Relaxed structures: KNbO3/LaAl0.25Sc0.75O3 on KTaO3(001)

Each layer is strained to the substrate's lattice, and an alloy is one ordered cell. In a superlattice, the layers' middles were held while the interfaces relaxed.

Bulk LaAl0.25Sc0.75O3, strained in its (001) plane, started from a⁻a⁻c⁻ tilts (LaAl0.25Sc0.75O3), relaxed in r2SCAN:
{"group": "P-1", "cell": {"a": 5.643, "b": 5.643, "c": 7.992, "alpha": 90.03, "beta": 90.13, "gamma": 90.0}, "sites": [["Al", "1a", 0, 0, 0], ["La", "2i", 0.0065, 0.5348, 0.2438], ["La", "2i", 0.4929, 0.0309, 0.2439], ["O", "2i", 0.0831, 0.0191, 0.7625], ["O", "2i", 0.1985, 0.3012, 0.4544], ["O", "2i", 0.2119, 0.2683, 0.0425], ["O", "2i", 0.2652, 0.7879, 0.0432], ["O", "2i", 0.3005, 0.802, 0.4518], ["O", "2i", 0.4133, 0.5232, 0.7514], ["Sc", "1b", 0, 0, 0.5], ["Sc", "1e", 0.5, 0.5, 0], ["Sc", "1h", 0.5, 0.5, 0.5]]}

A superlattice of the two layers (3 Al, 11 K, 13 La, 11 Nb, 72 O and 10 Sc atoms), relaxed in r2SCAN:
120
Lattice="5.643 0 0 0 5.643 0 0.0594 0.0142 47.9671" pbc="T T T"
O 4.154 1.268 0.047
Sc 2.809 2.859 0.028
O 4.401 4.147 0.033
Nb 5.589 0.024 0.068
O 0.143 0.017 1.979
K 5.62 2.79 2.039
K 2.838 5.6 2.039
O 2.712 2.856 2.091
O 4.242 1.431 3.978
Nb 2.814 2.699 3.981
O 4.249 4.272 3.98
O 1.402 1.429 4.063
O 1.408 4.27 4.063
Nb 0.014 5.532 4.06
O 5.624 0.011 6.007
O 2.838 2.84 6.029
K 5.64 2.795 6.023
K 2.828 5.618 6.023
O 1.411 1.411 7.997
O 4.232 1.411 7.997
Nb 2.821 2.821 7.997
O 1.411 4.232 7.997
O 4.232 4.232 7.997
Nb 5.643 5.643 7.997
O 2.821 2.822 9.996
K 5.643 2.822 9.996
K 2.822 5.643 9.996
O 5.643 5.643 9.996
O 1.411 1.411 11.996
O 4.232 1.411 11.996
Nb 2.821 2.821 11.996
O 1.411 4.232 11.996
O 4.232 4.232 11.996
Nb 5.643 5.643 11.996
O 2.822 2.821 13.995
K 5.643 2.821 13.995
K 2.821 5.643 13.995
O 5.643 5.643 13.995
O 1.371 1.412 15.986
O 4.191 1.411 16.018
Nb 2.922 2.825 15.977
O 1.373 4.224 15.982
O 4.188 4.228 16.019
Nb 0.112 5.645 16.017
K 2.841 0.021 17.98
O 2.742 2.806 18.003
K 5.662 2.839 17.992
O 0.041 5.622 18.002
O 4.217 1.358 19.915
Nb 2.832 2.923 19.981
O 4.235 4.209 19.959
Nb 5.616 0.095 20.059
O 1.455 1.325 20.136
O 1.454 4.242 20.159
O 2.996 2.686 21.895
O 5.406 0.008 21.98
K 5.662 2.874 22.094
La 2.805 0.131 22.214
O 1.543 4.45 23.73
O 1.396 1.362 23.81
Sc 2.83 2.839 23.979
Al 0.071 5.63 24.035
O 4.238 1.247 24.216
O 4.401 4.24 24.252
O 0.43 0.08 25.916
La 5.64 2.679 25.889
La 2.85 5.525 25.91
O 2.383 2.973 25.965
O 3.943 1.113 27.603
O 4.578 3.919 27.625
Sc 5.651 0.016 27.983
Sc 2.849 2.841 27.979
O 1.131 1.723 28.319
O 1.729 4.55 28.357
La 2.8 0.186 30.026
O 3.327 2.702 29.992
La 0.059 3.029 30.017
O 5.195 5.544 30.082
O 1.218 1.519 31.643
O 1.519 4.451 31.638
Sc 2.844 2.827 31.982
Al 5.666 5.648 31.982
O 4.17 1.203 32.327
O 4.471 4.135 32.322
O 0.496 0.114 33.881
La 5.634 2.631 33.931
La 2.889 5.475 33.932
O 2.36 2.959 33.969
O 3.978 1.125 35.593
O 4.554 3.951 35.615
Sc 2.853 2.829 35.979
Sc 5.675 5.651 35.979
O 1.153 1.707 36.343
O 1.729 4.534 36.364
La 2.818 0.183 38.025
O 3.347 2.699 37.988
La 0.073 3.027 38.026
O 5.211 5.544 38.076
O 1.239 1.52 39.625
O 1.529 4.451 39.618
Al 5.677 0.012 39.949
Sc 2.862 2.833 39.956
O 4.189 1.215 40.299
O 4.478 4.147 40.296
O 0.499 0.113 41.826
La 5.654 2.641 41.887
O 2.378 2.967 41.931
La 2.895 5.482 41.889
O 3.973 1.114 43.568
O 4.593 3.928 43.597
Sc 2.856 2.838 43.932
Sc 0.06 5.651 43.882
O 1.138 1.737 44.25
O 1.776 4.576 44.262
La 2.86 0.188 45.943
O 3.295 2.719 45.935
La 5.674 2.995 45.944
O 5.273 5.577 45.931
O 1.525 4.403 47.549
O 1.322 1.49 47.562
